Relaxed structures: P63/mmc WSe2(0001) on Fd-3m Ag2MoO4(111)

8 cells of WSe2(0001) on 2 of Ag2MoO4(111), with [11-20] along [1-10]; the film is strained by −1.0% and −1.0% in the plane and +0.8% along its normal. The learned potential PET-MAD placed the film on the substrate, for up to three pairs of terminations. DFT then relaxed up to 6 Å on each side of the interface, with the rest of the substrate held and the rest of the film rigid, and the same atoms of each slab alone.

The interface (32 Ag, 16 Mo, 64 O, 64 Se and 32 W atoms), relaxed in r2SCAN+rVV10:
208
Lattice="-3.2668 5.6582 0 -9.8003 -5.6582 0 0 0 60.48" pbc="T T F"
O -3.351 3.174 6.908
Ag -4.538 4.915 7.196
Ag -4.498 -1.57 7.467
Ag -11.581 -1.028 7.456
O -4.781 0.673 7.667
O -6.605 -2.032 8.128
O -1.973 0.998 8.077
Mo -3.543 1.826 8.128
O -11.131 0.971 8.169
O -5.898 3.318 8.4
O -9.813 -1.977 8.511
O -8.277 1.301 8.489
Mo -6.565 -3.661 8.843
Ag -6.608 -0.045 9.373
Ag -9.797 -5.317 9.504
O -3.741 2.32 9.805
Mo -9.912 -1.842 10.241
Mo -6.125 3.525 10.166
O -4.375 -1.288 10.456
O -6.735 -3.547 10.624
O -11.399 -0.954 10.707
O -8.481 -0.963 10.823
O -9.981 -3.497 10.931
O -4.887 4.623 10.851
O -6.284 1.928 10.958
Ag -6.465 -1.677 12.028
Ag -4.662 0.806 12.032
Ag -8.255 1.032 12.093
Ag -3.2 3.484 12.08
Ag -8.161 -4.687 12.186
Ag -1.735 0.951 12.155
O -11.254 -2.726 13.533
O -8.346 -2.726 13.533
O -4.721 -2.726 13.533
O -9.8 -0.207 13.533
O -3.267 -0.207 13.533
O -5.079 2.933 13.533
O -6.533 0 13.68
O 0 0 13.68
Mo -9.8 -1.886 14.127
Mo -3.267 -1.886 14.127
Ag -6.534 -3.772 14.794
Ag -3.267 1.886 14.794
Mo -6.533 0 15.46
Mo 0 0 15.46
O -9.8 -1.886 15.908
O -3.267 -1.886 15.908
O -8.346 -4.819 16.054
O -6.534 -1.679 16.054
O -7.988 0.839 16.054
O -5.079 0.84 16.054
O -1.454 0.839 16.054
O -3.267 3.979 16.054
Ag -8.167 -2.829 17.461
Ag -4.9 -2.829 17.461
Ag -9.8 0 17.461
Ag -3.267 0 17.461
Ag -4.9 2.829 17.461
Ag -1.633 2.829 17.461
O -9.8 -3.979 18.868
O -11.613 -0.839 18.868
O -7.988 -0.839 18.868
O -5.079 -0.84 18.868
O -1.454 -0.84 18.868
O -6.534 1.679 18.868
O -6.534 -3.772 19.014
O -3.267 1.886 19.014
Mo -6.533 0 19.461
Mo 0 0 19.461
Ag -9.8 -1.886 20.128
Ag -3.267 -1.886 20.128
Mo -6.534 -3.772 20.795
Mo -3.267 1.886 20.795
O -6.533 0 21.242
O 0 0 21.242
O -7.988 -2.933 21.389
O -5.079 -2.933 21.389
O -9.8 0.207 21.389
O -3.267 0.207 21.389
O -4.721 2.726 21.389
O -1.813 2.726 21.389
Ag -9.814 -3.658 22.814
Ag -11.427 -0.956 22.848
Ag -8.249 -0.986 22.802
Ag -4.902 -0.966 22.793
Ag -6.518 1.889 22.794
Ag -4.855 4.694 22.812
O -8.404 1.083 24.073
O -8.063 -4.591 24.162
O -6.579 -2.058 24.232
O -4.684 1.019 24.176
O -1.765 1.011 24.171
O -3.237 3.531 24.254
O -3.262 -1.875 24.395
O -9.822 -1.808 24.529
Mo -6.584 -3.773 24.738
Mo -3.223 1.837 24.766
Ag -6.696 0.006 25.401
Ag -9.778 -5.473 25.687
Mo -6.513 3.709 26.163
Mo -9.821 -1.804 26.311
O -9.783 1.799 26.482
O -3.234 1.768 26.548
O -6.485 2.013 26.679
O -4.715 -1.152 26.815
O -5.076 4.526 26.772
O -9.845 -3.453 26.885
O -11.278 -0.957 26.905
O -8.339 -0.994 26.9
Ag -6.613 -2.108 27.825
Ag -4.89 0.877 27.832
Ag -3.219 3.644 27.826
Se -11.477 0.901 30.245
Se -9.844 -1.931 30.256
Se -6.57 -1.934 30.31
Se -8.206 0.902 30.257
Se -4.942 0.901 30.324
Se -1.677 0.9 30.258
Se -6.572 3.728 30.273
Se -3.314 3.728 30.314
W -8.222 -2.884 31.945
W -9.844 -0.041 31.936
W -3.306 5.634 31.947
W -3.291 -0.053 31.963
W -6.593 -0.04 31.964
W -8.193 2.776 31.961
W -4.956 2.795 31.974
W -1.663 2.777 31.951
Se -9.841 -1.925 33.624
Se -6.582 -1.939 33.624
Se -11.472 0.898 33.626
Se -8.221 0.894 33.637
Se -4.942 0.895 33.635
Se -1.666 0.903 33.638
Se -3.299 3.738 33.625
Se -6.579 3.73 33.653
Se -8.207 -2.873 36.881
Se -9.84 -0.044 36.881
Se -6.573 -0.044 36.881
Se -3.306 -0.044 36.881
Se -8.207 2.785 36.881
Se -4.94 2.785 36.881
Se -1.673 2.785 36.881
Se -3.306 5.614 36.881
W -9.84 -1.93 38.559
W -6.573 -1.93 38.559
W -11.473 0.899 38.559
W -8.207 0.899 38.559
W -4.94 0.899 38.559
W -1.673 0.899 38.559
W -6.573 3.728 38.559
W -3.307 3.728 38.559
Se -8.207 -2.872 40.237
Se -9.84 -0.043 40.237
Se -6.574 -0.043 40.237
Se -3.307 -0.043 40.237
Se -8.207 2.786 40.237
Se -4.94 2.786 40.237
Se -1.674 2.786 40.237
Se -3.307 5.615 40.237
Se -9.831 -1.932 43.482
Se -6.564 -1.932 43.482
Se -11.464 0.897 43.482
Se -8.197 0.897 43.482
Se -4.93 0.897 43.482
Se -1.664 0.897 43.482
Se -6.564 3.726 43.482
Se -3.297 3.726 43.482
W -8.197 -2.875 45.159
W -9.83 -0.046 45.159
W -6.564 -0.046 45.159
W -3.297 -0.046 45.159
W -8.197 2.783 45.159
W -4.93 2.783 45.159
W -1.663 2.783 45.159
W -3.297 5.612 45.159
Se -9.83 -1.933 46.836
Se -6.564 -1.933 46.836
Se -11.464 0.896 46.836
Se -8.197 0.896 46.836
Se -4.93 0.896 46.836
Se -1.663 0.896 46.836
Se -6.564 3.725 46.836
Se -3.297 3.725 46.836
Se -8.195 -2.874 50.148
Se -9.829 -0.045 50.148
Se -6.562 -0.045 50.148
Se -3.295 -0.045 50.148
Se -8.195 2.784 50.148
Se -4.929 2.784 50.148
Se -1.662 2.784 50.148
Se -3.295 5.614 50.148
W -9.829 -1.93 51.821
W -6.563 -1.93 51.821
W -11.463 0.899 51.821
W -8.196 0.899 51.821
W -4.929 0.899 51.821
W -1.662 0.899 51.821
W -6.563 3.728 51.821
W -3.296 3.728 51.821
Se -8.197 -2.875 53.497
Se -9.83 -0.046 53.497
Se -6.564 -0.045 53.497
Se -3.297 -0.046 53.497
Se -8.197 2.784 53.497
Se -4.93 2.784 53.497
Se -1.663 2.784 53.497
Se -3.297 5.613 53.497

The strained slab of P63/mmc WSe2(0001) alone (64 Se and 32 W atoms), relaxed in r2SCAN+rVV10:
96
Lattice="-3.2668 5.6582 0 -9.8003 -5.6582 0 0 0 38.4" pbc="T T F"
Se -8.224 -4.742 7.562
Se -9.857 -1.913 7.562
Se -6.591 -1.913 7.562
Se -3.324 -1.913 7.562
Se -8.224 0.915 7.562
Se -4.957 0.916 7.562
Se -1.691 0.916 7.562
Se -3.324 3.745 7.562
W -8.225 -2.857 9.239
W -4.959 -2.857 9.238
W -9.859 -0.028 9.238
W -6.592 -0.028 9.238
W -3.325 -0.028 9.239
W -0.058 -0.028 9.238
W -4.958 2.801 9.238
W -1.692 2.802 9.238
Se -8.225 -4.743 10.913
Se -9.858 -1.914 10.913
Se -6.592 -1.914 10.913
Se -3.325 -1.914 10.913
Se -8.225 0.915 10.912
Se -4.959 0.915 10.913
Se -1.691 0.916 10.912
Se -3.325 3.744 10.913
Se -8.233 -2.868 14.222
Se -9.866 -0.039 14.222
Se -6.599 -0.039 14.222
Se -3.332 -0.039 14.222
Se -8.233 2.79 14.222
Se -4.966 2.79 14.222
Se -1.699 2.79 14.222
Se -3.332 5.619 14.222
W -9.866 -1.925 15.9
W -6.599 -1.925 15.9
W -11.5 0.904 15.9
W -8.233 0.904 15.9
W -4.966 0.904 15.9
W -1.699 0.904 15.9
W -6.599 3.733 15.9
W -3.333 3.733 15.9
Se -8.233 -2.867 17.578
Se -4.966 -2.867 17.578
Se -9.867 -0.038 17.578
Se -6.6 -0.038 17.578
Se -3.333 -0.038 17.578
Se -0.066 -0.038 17.578
Se -4.966 2.791 17.578
Se -1.7 2.791 17.578
Se -9.857 -1.927 20.823
Se -6.59 -1.927 20.823
Se -11.49 0.902 20.823
Se -8.223 0.902 20.823
Se -4.957 0.902 20.823
Se -1.69 0.902 20.823
Se -6.59 3.731 20.823
Se -3.323 3.731 20.823
W -8.223 -2.87 22.5
W -9.856 -0.041 22.5
W -6.59 -0.041 22.5
W -3.323 -0.041 22.5
W -8.223 2.788 22.5
W -4.956 2.788 22.5
W -1.69 2.788 22.5
W -3.323 5.617 22.5
Se -9.856 -1.928 24.176
Se -6.59 -1.928 24.176
Se -11.49 0.901 24.176
Se -8.223 0.901 24.176
Se -4.956 0.901 24.176
Se -1.69 0.901 24.176
Se -6.59 3.73 24.176
Se -3.323 3.73 24.176
Se -8.221 -2.869 27.489
Se -9.855 -0.04 27.489
Se -6.588 -0.04 27.489
Se -3.321 -0.04 27.489
Se -8.221 2.789 27.489
Se -4.955 2.789 27.489
Se -1.688 2.789 27.489
Se -3.321 5.618 27.489
W -9.855 -1.926 29.162
W -6.589 -1.926 29.162
W -11.489 0.903 29.162
W -8.222 0.903 29.162
W -4.955 0.904 29.162
W -1.688 0.903 29.162
W -6.589 3.733 29.162
W -3.322 3.733 29.162
Se -8.223 -2.87 30.838
Se -9.856 -0.041 30.838
Se -6.59 -0.041 30.838
Se -3.323 -0.041 30.838
Se -8.223 2.788 30.838
Se -4.956 2.788 30.838
Se -1.69 2.788 30.838
Se -3.323 5.617 30.838

The interface (32 Ag, 16 Mo, 64 O, 64 Se and 32 W atoms), relaxed in r2SCAN+rVV10:
208
Lattice="-3.2668 5.6582 0 -9.8003 -5.6582 0 0 0 61.44" pbc="T T F"
O -3.111 1.985 6.509
O -6.539 -3.77 6.553
Ag -3.263 -1.869 7.812
Mo -6.521 -3.765 8.249
Mo -3.205 1.934 8.203
O -3.245 0.202 8.752
O -8.269 2.757 8.823
O -4.712 2.791 8.753
O -7.968 -2.91 8.864
O -9.794 0.214 8.864
O -1.785 2.739 8.91
Ag -9.759 -3.877 9.976
Ag -11.508 -0.86 9.987
Ag -8.089 -0.893 9.97
Ag -5.037 -0.873 10.118
Ag -1.475 -0.844 10.108
Ag -6.536 1.733 10.114
O -4.694 1.068 11.443
O -8.011 -4.618 11.497
O -6.549 -2.101 11.489
O -8.364 1.031 11.486
O -1.789 1.062 11.487
O -3.237 3.577 11.491
O -9.802 -1.885 11.628
O -3.258 -1.878 11.613
Mo -9.818 1.875 12.066
Mo -3.243 1.898 12.064
Ag -13.056 0.005 12.794
Ag -6.548 -0.009 12.768
Mo -9.8 -1.886 13.389
Mo -3.267 -1.886 13.389
O -6.534 -3.772 13.836
O -3.267 1.886 13.836
O -9.8 -3.565 13.982
O -11.254 -1.047 13.982
O -8.346 -1.047 13.982
O -4.721 -1.047 13.982
O -1.813 -1.047 13.982
O -6.534 2.093 13.982
Ag -8.167 -4.715 15.389
Ag -6.533 -1.886 15.389
Ag -8.167 0.943 15.389
Ag -4.9 0.943 15.389
Ag -1.633 0.943 15.389
Ag -3.267 3.772 15.389
O -11.254 -2.726 16.796
O -8.346 -2.726 16.796
O -4.721 -2.726 16.796
O -9.8 -0.207 16.796
O -3.267 -0.207 16.796
O -5.079 2.933 16.796
O -6.533 0 16.942
O 0 0 16.942
Mo -9.8 -1.886 17.39
Mo -3.267 -1.886 17.39
Ag -6.534 -3.772 18.056
Ag -3.267 1.886 18.056
Mo -6.533 0 18.723
Mo 0 0 18.723
O -9.8 -1.886 19.17
O -3.267 -1.886 19.17
O -8.346 -4.819 19.317
O -6.534 -1.679 19.317
O -7.988 0.839 19.317
O -5.079 0.84 19.317
O -1.454 0.839 19.317
O -3.267 3.979 19.317
Ag -8.167 -2.829 20.724
Ag -4.9 -2.829 20.724
Ag -9.8 0 20.724
Ag -3.267 0 20.724
Ag -4.9 2.829 20.724
Ag -1.633 2.829 20.724
O -9.8 -3.979 22.131
O -11.613 -0.839 22.131
O -7.988 -0.839 22.131
O -5.079 -0.84 22.131
O -1.454 -0.84 22.131
O -6.534 1.679 22.131
O -6.534 -3.772 22.277
O -3.267 1.886 22.277
Mo -6.533 0 22.724
Mo 0 0 22.724
Ag -9.82 -1.906 23.311
Ag -3.315 -1.902 23.377
Mo -3.262 1.903 24.044
Mo -9.858 1.836 24.057
O -13.047 0.009 24.489
O -6.519 0.015 24.496
O -8.07 -2.966 24.576
O -9.75 0.124 24.578
O -3.226 0.218 24.641
O -4.749 2.72 24.615
O -1.83 2.774 24.582
O -5.194 -2.95 24.697
Ag -4.702 -0.905 26.021
Ag -6.361 2.078 26.036
Ag -9.676 -3.672 26.086
Ag -11.317 -0.9 26.102
Ag -8.145 -0.877 26.07
Ag -1.68 -0.929 26.076
O -10.732 1.264 26.901
O -1.674 1.146 27.135
O -3.243 3.606 27.092
O -6.347 -1.723 27.439
O -4.627 1.007 27.548
O -7.865 1.361 27.521
Mo -6.223 -3.514 27.81
Mo -3.112 1.972 27.821
Ag -6.271 0.222 29.061
O -6.584 -3.713 29.456
O -2.885 2.151 29.498
Se -4.715 -2.645 31.727
Se -6.351 0.181 31.719
Se -3.065 0.187 31.74
Se -4.702 3.026 31.739
Se -9.601 -5.466 31.761
Se -11.223 -2.63 31.777
Se -7.996 -2.642 31.763
Se -9.62 0.171 31.762
W -6.343 -3.585 33.417
W -7.983 -0.759 33.427
W -4.701 -0.761 33.402
W -1.443 -0.756 33.426
W -6.342 2.083 33.4
W -3.076 2.073 33.418
W -9.608 -3.585 33.452
W -11.243 -0.754 33.451
Se -9.619 -5.476 35.121
Se -11.252 -2.647 35.12
Se -7.965 -2.638 35.112
Se -4.703 -2.639 35.084
Se -9.601 0.195 35.112
Se -6.333 0.193 35.072
Se -3.084 0.184 35.094
Se -4.716 3.011 35.093
Se -7.981 -4.53 38.465
Se -9.614 -1.701 38.465
Se -6.348 -1.701 38.465
Se -3.081 -1.701 38.465
Se -7.981 1.128 38.465
Se -4.714 1.128 38.465
Se -1.448 1.128 38.465
Se -3.081 3.957 38.465
W -9.615 -3.588 40.143
W -6.348 -3.588 40.143
W -11.248 -0.758 40.143
W -7.981 -0.758 40.143
W -4.714 -0.758 40.143
W -1.448 -0.758 40.143
W -6.348 2.071 40.143
W -3.081 2.071 40.143
Se -7.981 -4.53 41.821
Se -9.615 -1.7 41.821
Se -6.348 -1.7 41.821
Se -3.081 -1.7 41.821
Se -7.981 1.129 41.821
Se -4.715 1.129 41.821
Se -1.448 1.129 41.821
Se -3.081 3.958 41.821
Se -9.605 -3.59 45.066
Se -6.338 -3.59 45.066
Se -11.239 -0.761 45.066
Se -7.972 -0.761 45.066
Se -4.705 -0.761 45.066
Se -1.438 -0.761 45.066
Se -6.338 2.068 45.066
Se -3.072 2.068 45.066
W -7.971 -4.533 46.743
W -9.605 -1.704 46.743
W -6.338 -1.703 46.743
W -3.071 -1.703 46.743
W -7.971 1.126 46.743
W -4.705 1.126 46.743
W -1.438 1.126 46.743
W -3.071 3.955 46.743
Se -9.605 -3.591 48.419
Se -6.338 -3.591 48.419
Se -11.238 -0.762 48.419
Se -7.972 -0.762 48.419
Se -4.705 -0.762 48.419
Se -1.438 -0.762 48.419
Se -6.338 2.067 48.419
Se -3.071 2.067 48.419
Se -7.97 -4.531 51.732
Se -9.603 -1.702 51.732
Se -6.336 -1.702 51.732
Se -3.07 -1.702 51.732
Se -7.97 1.127 51.732
Se -4.703 1.127 51.732
Se -1.436 1.127 51.732
Se -3.07 3.956 51.732
W -9.604 -3.588 53.405
W -6.337 -3.588 53.405
W -11.237 -0.759 53.405
W -7.97 -0.759 53.405
W -4.704 -0.759 53.405
W -1.437 -0.759 53.405
W -6.337 2.07 53.405
W -3.07 2.07 53.405
Se -7.972 -4.532 55.081
Se -9.605 -1.703 55.081
Se -6.338 -1.703 55.081
Se -3.071 -1.703 55.081
Se -7.972 1.126 55.081
Se -4.705 1.126 55.081
Se -1.438 1.126 55.081
Se -3.071 3.955 55.081
